Relaxed structures: P63mc CdS(11-20) on I-42d CuInS2(101)

2 cells of CdS(11-20) on 3 of CuInS2(101), with [0001] along [11-1]; the film is strained by +4.9% and +0.2% in the plane and −2.9% along its normal. The learned potential PET-MAD placed the film on the substrate, for up to three pairs of terminations. DFT then relaxed up to 6 Å on each side of the interface, with the rest of the substrate held and the rest of the film rigid, and the same atoms of each slab alone.

The interface (36 Cd, 30 Cu, 30 In and 96 S atoms), relaxed in r2SCAN+rVV10:
192
Lattice="-2.7485 6.1944 0 -13.7427 -6.1944 0 0 0 56" pbc="T T F"
S -12.39 -0.529 7.099
S -6.893 -0.529 7.099
S -1.396 -0.528 7.099
S -14.881 -2.906 8.3
S -9.383 -2.906 8.3
S -6.635 3.288 8.3
In -13.353 1.217 8.383
In -7.856 1.217 8.383
In -2.358 1.217 8.383
In -10.977 -1.175 8.964
In -5.48 -1.175 8.964
In -2.731 5.019 8.964
S -12.477 -5.368 9.881
S -9.729 0.827 9.881
S -4.232 0.827 9.881
Cu -13.845 -3.522 10.239
Cu -8.348 -3.522 10.239
Cu -5.6 2.672 10.239
S -12.506 -1.733 10.883
S -7.009 -1.733 10.883
S -4.26 4.461 10.883
Cu -13.725 0.115 11.485
Cu -8.227 0.115 11.485
Cu -2.73 0.115 11.485
S -9.634 -4.272 11.995
S -6.885 1.922 11.995
S -1.388 1.922 11.995
In -10.994 -2.343 12.743
In -5.497 -2.343 12.743
In -2.749 3.852 12.743
S -14.957 -0.489 13.359
S -9.46 -0.489 13.359
S -3.963 -0.489 13.359
In -13.743 -4.83 13.975
In -10.994 1.364 13.975
In -5.497 1.364 13.975
S -12.368 -2.906 14.733
S -6.871 -2.906 14.733
S -4.123 3.289 14.733
Cu -13.743 -1.123 15.206
Cu -8.246 -1.123 15.206
Cu -2.748 -1.123 15.206
S -12.528 0.73 15.822
S -7.031 0.73 15.822
S -1.534 0.73 15.822
Cu -10.994 -3.611 16.438
Cu -8.246 2.584 16.438
Cu -2.749 2.584 16.438
S -15.117 -1.828 16.91
S -9.62 -1.828 16.91
S -4.123 -1.828 16.91
In -13.743 -6.098 17.669
In -10.994 0.097 17.669
In -5.497 0.096 17.669
S -12.209 -4.244 18.285
S -9.46 1.95 18.285
S -3.963 1.95 18.285
In -13.743 -2.391 18.901
In -8.246 -2.391 18.901
In -5.497 3.803 18.901
S -12.368 -0.467 19.66
S -6.871 -0.467 19.66
S -1.374 -0.467 19.66
Cu -10.994 -4.878 20.132
Cu -8.246 1.316 20.132
Cu -2.749 1.316 20.132
S -9.78 -3.025 20.748
S -7.031 3.17 20.748
S -1.534 3.17 20.748
Cu -10.994 -1.171 21.364
Cu -5.497 -1.171 21.364
Cu -2.749 5.023 21.364
S -15.117 0.611 21.837
S -9.62 0.611 21.837
S -4.123 0.611 21.837
In -13.743 -3.659 22.596
In -8.246 -3.659 22.596
In -5.497 2.536 22.596
S -12.209 -1.805 23.211
S -6.712 -1.805 23.211
S -3.963 4.389 23.211
In -13.743 0.048 23.827
In -8.246 0.048 23.827
In -2.749 0.048 23.827
S -9.62 -4.222 24.586
S -6.871 1.973 24.586
S -1.374 1.973 24.586
Cu -10.994 -2.439 25.059
Cu -5.497 -2.439 25.059
Cu -2.749 3.755 25.059
S -15.277 -0.586 25.674
S -9.78 -0.586 25.674
S -4.282 -0.586 25.674
Cu -13.715 -4.895 26.291
Cu -11.018 1.24 26.293
Cu -5.466 1.288 26.253
S -9.635 3.031 26.721
S -12.374 -3.099 26.806
S -4.064 3.011 26.794
In -5.396 4.987 27.443
In -8.309 -1.31 27.516
In -13.767 -1.193 27.565
S -6.768 0.567 28.009
S -12.287 0.727 28.13
S -1.181 0.669 28.172
In -8.182 2.477 28.654
In -11.1 -3.666 28.89
In -2.798 2.443 28.886
Cu -5.224 0.023 29.449
S -6.773 4.369 29.42
S -9.773 -1.604 29.494
S -15.177 -1.761 29.589
Cu -13.366 -5.848 29.744
Cu -10.744 0.433 29.714
S -9.616 2.155 30.568
S -4.337 1.643 30.65
S -12.216 -4.361 30.928
Cu -14.06 -3.178 30.879
Cu -8.118 -2.244 30.858
Cu -5.392 3.558 30.939
S -11.92 0.866 32.594
S -8.238 -1.087 32.755
Cd -3.226 0.761 32.773
S -1.366 2.469 32.831
S -5.054 4.608 32.838
Cd -9.43 1.121 32.927
Cd -9.918 -3.016 33.014
Cd -2.627 4.538 33.238
Cd -6.654 -1.154 34.705
Cd -12.653 -0.128 34.732
S -4.874 0.713 34.719
S -8.407 2.685 34.677
Cd -5.893 3.054 34.716
Cd -13.565 -4.109 34.784
S -11.63 -2.474 34.776
S -15.226 -0.214 34.885
S -8.217 -0.893 36.742
Cd -3.295 0.488 36.721
S -4.975 4.352 36.739
Cd -10.082 -2.649 36.797
S -11.775 1.214 36.751
Cd -9.221 1.463 36.769
S -1.42 2.239 36.785
Cd -2.426 4.583 36.814
Cd -13.569 -4.162 38.771
S -11.681 -2.413 38.771
Cd -6.698 -1.065 38.771
S -15.236 -0.297 38.769
Cd -12.687 -0.047 38.769
S -4.809 0.684 38.771
S -8.364 2.8 38.769
Cd -5.816 3.05 38.769
Cd -10.134 -2.613 40.786
S -8.245 -0.864 40.786
Cd -3.263 0.484 40.786
S -11.8 1.252 40.784
Cd -9.251 1.501 40.784
S -1.374 2.233 40.786
S -4.928 4.349 40.784
Cd -2.38 4.599 40.784
Cd -13.569 -4.162 42.801
S -11.681 -2.413 42.801
Cd -6.698 -1.065 42.801
S -15.236 -0.297 42.799
Cd -12.687 -0.047 42.799
S -4.809 0.684 42.801
S -8.364 2.8 42.799
Cd -5.816 3.05 42.799
Cd -10.101 -2.637 44.763
S -8.225 -0.887 44.834
Cd -3.23 0.46 44.763
S -11.794 1.221 44.826
Cd -9.242 1.466 44.762
S -1.354 2.21 44.834
S -4.923 4.318 44.826
Cd -2.37 4.563 44.762
S -11.649 -2.433 46.802
S -15.237 -0.341 46.801
S -4.777 0.664 46.802
S -8.366 2.756 46.801
Cd -13.531 -4.181 46.901
Cd -6.66 -1.084 46.901
Cd -12.68 -0.075 46.897
Cd -5.809 3.023 46.897
Cd -9.646 -2.713 48.307
Cd -2.774 0.384 48.307
Cd -9.486 1.073 48.31
Cd -2.615 4.17 48.31
S -8.13 -0.883 48.924
S -11.862 1.161 48.922
S -1.259 2.214 48.924
S -4.991 4.258 48.922

The strained slab of P63mc CdS(11-20) alone (36 Cd and 36 S atoms), relaxed in r2SCAN+rVV10:
72
Lattice="-2.7485 6.1944 0 -13.7427 -6.1944 0 0 0 30.24" pbc="T T F"
S -8.133 -0.866 6.982
S -11.867 1.177 6.982
S -1.262 2.231 6.982
S -4.995 4.274 6.982
Cd -9.648 -2.697 7.598
Cd -2.777 0.4 7.598
Cd -9.491 1.09 7.593
Cd -2.62 4.187 7.593
Cd -13.535 -4.164 9.004
Cd -6.664 -1.067 9.004
Cd -12.685 -0.058 9.006
Cd -5.814 3.039 9.006
S -11.652 -2.416 9.104
S -15.242 -0.324 9.103
S -4.78 0.682 9.104
S -8.37 2.773 9.103
Cd -10.104 -2.621 11.143
S -8.228 -0.871 11.073
Cd -3.233 0.476 11.143
S -11.797 1.237 11.078
Cd -9.244 1.482 11.141
S -1.357 2.226 11.073
S -4.925 4.334 11.078
Cd -2.373 4.579 11.141
Cd -13.572 -4.146 13.105
S -11.683 -2.398 13.105
Cd -6.7 -1.049 13.105
S -15.238 -0.281 13.103
Cd -12.689 -0.032 13.103
S -4.811 0.7 13.105
S -8.366 2.816 13.103
Cd -5.818 3.065 13.103
Cd -10.136 -2.598 15.12
S -8.247 -0.849 15.12
Cd -3.264 0.499 15.12
S -11.802 1.267 15.119
Cd -9.253 1.517 15.118
S -1.376 2.248 15.12
S -4.93 4.364 15.119
Cd -2.382 4.614 15.118
Cd -13.572 -4.146 17.135
S -11.683 -2.398 17.135
Cd -6.7 -1.049 17.135
S -15.238 -0.281 17.134
Cd -12.689 -0.032 17.133
S -4.811 0.7 17.135
S -8.366 2.816 17.134
Cd -5.818 3.065 17.133
Cd -10.103 -2.622 19.097
Cd -3.232 0.475 19.097
Cd -9.244 1.481 19.096
Cd -2.372 4.579 19.096
S -8.227 -0.871 19.169
S -11.796 1.236 19.16
S -1.356 2.226 19.169
S -4.925 4.333 19.16
S -11.65 -2.417 21.136
S -15.239 -0.326 21.136
S -4.779 0.68 21.136
S -8.368 2.771 21.136
Cd -13.533 -4.166 21.236
Cd -6.662 -1.069 21.236
Cd -12.682 -0.059 21.231
Cd -5.811 3.038 21.231
Cd -9.648 -2.698 22.642
Cd -2.776 0.399 22.642
Cd -9.488 1.089 22.644
Cd -2.617 4.186 22.644
S -8.132 -0.868 23.259
S -11.864 1.176 23.257
S -1.261 2.229 23.259
S -4.993 4.273 23.257

The interface (36 Cd, 30 Cu, 30 In and 96 S atoms), relaxed in r2SCAN+rVV10:
192
Lattice="-2.7485 6.1944 0 -13.7427 -6.1944 0 0 0 56" pbc="T T F"
S -12.278 -4.136 7.355
S -9.529 2.058 7.355
S -4.032 2.058 7.355
Cu -13.749 -5.532 7.992
Cu -11 0.662 7.992
Cu -5.503 0.662 7.992
Cu -13.433 -2.775 8.643
Cu -7.936 -2.775 8.643
Cu -5.187 3.42 8.643
S -12.501 -0.626 8.822
S -7.004 -0.626 8.822
S -1.507 -0.626 8.822
In -11.098 -4.754 9.403
In -8.35 1.441 9.403
In -2.853 1.441 9.403
S -15.016 -2.957 10.186
S -9.519 -2.957 10.186
S -6.77 3.237 10.186
In -10.993 -1.04 10.771
In -5.496 -1.04 10.771
In -2.747 5.154 10.771
S -12.349 -5.336 11.51
S -9.6 0.859 11.51
S -4.103 0.859 11.51
Cu -13.73 -3.565 11.993
Cu -8.233 -3.566 11.993
Cu -5.484 2.629 11.993
S -12.528 -1.709 12.604
S -7.031 -1.709 12.604
S -4.282 4.486 12.604
Cu -13.743 0.145 13.22
Cu -8.246 0.145 13.22
Cu -2.749 0.145 13.22
S -9.62 -4.267 13.693
S -6.871 1.927 13.693
S -1.374 1.927 13.693
In -10.994 -2.343 14.452
In -5.497 -2.343 14.452
In -2.749 3.852 14.452
S -14.957 -0.489 15.068
S -9.46 -0.489 15.068
S -3.963 -0.489 15.068
In -13.743 -4.83 15.683
In -10.994 1.364 15.683
In -5.497 1.364 15.683
S -12.368 -2.906 16.442
S -6.871 -2.906 16.442
S -4.123 3.289 16.442
Cu -13.743 -1.123 16.915
Cu -8.246 -1.123 16.915
Cu -2.748 -1.123 16.915
S -12.528 0.73 17.531
S -7.031 0.73 17.531
S -1.534 0.73 17.531
Cu -10.994 -3.611 18.147
Cu -8.246 2.584 18.147
Cu -2.749 2.584 18.147
S -15.117 -1.828 18.619
S -9.62 -1.828 18.619
S -4.123 -1.828 18.619
In -13.743 -6.098 19.378
In -10.994 0.097 19.378
In -5.497 0.096 19.378
S -12.209 -4.244 19.994
S -9.46 1.95 19.994
S -3.963 1.95 19.994
In -13.743 -2.391 20.61
In -8.246 -2.391 20.61
In -5.497 3.803 20.61
S -12.368 -0.467 21.369
S -6.871 -0.467 21.369
S -1.374 -0.467 21.369
Cu -10.994 -4.878 21.841
Cu -8.246 1.316 21.841
Cu -2.749 1.316 21.841
S -9.78 -3.025 22.457
S -7.031 3.17 22.457
S -1.534 3.17 22.457
Cu -10.994 -1.171 23.073
Cu -5.497 -1.171 23.073
Cu -2.749 5.023 23.073
S -15.117 0.611 23.546
S -9.62 0.611 23.546
S -4.123 0.611 23.546
In -13.743 -3.659 24.305
In -8.246 -3.659 24.305
In -5.497 2.536 24.305
S -12.209 -1.805 24.92
S -6.712 -1.805 24.92
S -3.963 4.389 24.92
In -13.743 0.048 25.536
In -8.246 0.048 25.536
In -2.749 0.048 25.536
S -9.562 -4.241 26.304
S -1.343 1.913 26.307
S -6.897 1.987 26.314
Cu -10.936 -2.442 26.734
Cu -2.72 3.686 26.704
Cu -5.557 -2.446 26.821
S -15.259 -0.657 27.305
S -9.796 -0.561 27.395
S -4.345 -0.55 27.385
Cu -13.808 -5.099 28.05
Cu -5.591 1.272 28.111
Cu -10.915 1.377 28.063
S -12.309 -3.385 28.356
S -4.123 3.035 28.375
S -6.878 -3.002 28.632
In -13.369 -1.242 28.843
In -2.8 -1.249 29.156
In -8.44 -1.18 29.389
S -12.078 0.552 29.854
S -1.374 0.679 29.921
S -6.943 0.765 29.9
In -11.168 -4.126 30.433
In -2.721 2.753 30.377
S -14.985 -1.438 30.633
In -8.274 2.881 30.71
S -9.904 -2.141 31.188
S -6.098 3.957 31.289
Cd -0.852 -0.363 32.313
S -12.737 -4.588 32.414
S -9.54 0.876 32.376
Cd -6.966 0.574 32.545
S -6.369 -1.824 32.712
Cd -8.347 -3.409 32.787
Cd -14.046 -2.426 32.752
S -2.92 3.339 32.816
Cd -4.385 -1.922 34.3
Cd -10.405 -0.639 34.262
S -2.471 -0.202 34.364
S -12.988 -0.989 34.497
S -6.194 1.907 34.529
Cd -11.386 -4.911 34.56
S -9.69 -3.051 34.839
Cd -3.696 1.974 34.764
S -5.926 -1.637 36.444
S -12.971 -4.781 36.53
Cd -7.806 -3.347 36.549
Cd -13.849 -2.381 36.492
Cd -1.064 -0.386 36.48
S -9.62 0.477 36.479
S -2.669 3.525 36.519
Cd -7.086 0.642 36.553
Cd -11.342 -4.958 38.512
S -9.453 -3.209 38.512
Cd -4.471 -1.861 38.512
S -13.008 -1.093 38.51
Cd -10.46 -0.843 38.51
S -2.582 -0.112 38.512
S -6.137 2.004 38.51
Cd -3.588 2.254 38.51
S -12.889 -4.758 40.527
Cd -7.907 -3.409 40.527
Cd -13.896 -2.392 40.525
S -6.018 -1.661 40.527
Cd -1.035 -0.312 40.527
S -9.573 0.456 40.525
Cd -7.024 0.705 40.525
S -2.701 3.553 40.525
Cd -11.342 -4.958 42.542
S -9.453 -3.209 42.542
Cd -4.471 -1.861 42.542
S -13.008 -1.093 42.54
Cd -10.46 -0.843 42.54
S -2.582 -0.112 42.542
S -6.137 2.004 42.54
Cd -3.588 2.254 42.54
Cd -7.874 -3.433 44.504
Cd -13.886 -2.427 44.503
Cd -1.002 -0.336 44.504
Cd -7.014 0.67 44.503
S -12.869 -4.78 44.575
S -5.998 -1.683 44.575
S -9.567 0.425 44.567
S -2.695 3.522 44.567
S -9.421 -3.229 46.543
S -13.01 -1.137 46.542
S -2.55 -0.132 46.543
S -6.138 1.96 46.542
Cd -11.304 -4.978 46.642
Cd -4.433 -1.88 46.642
Cd -10.453 -0.871 46.638
Cd -3.582 2.227 46.638
Cd -10.167 2.685 48.049
Cd -3.296 5.782 48.049
Cd -14.13 -2.82 48.051
Cd -7.259 0.277 48.051
S -12.774 -4.776 48.665
S -5.903 -1.679 48.665
S -9.635 0.365 48.663
S -2.764 3.462 48.663
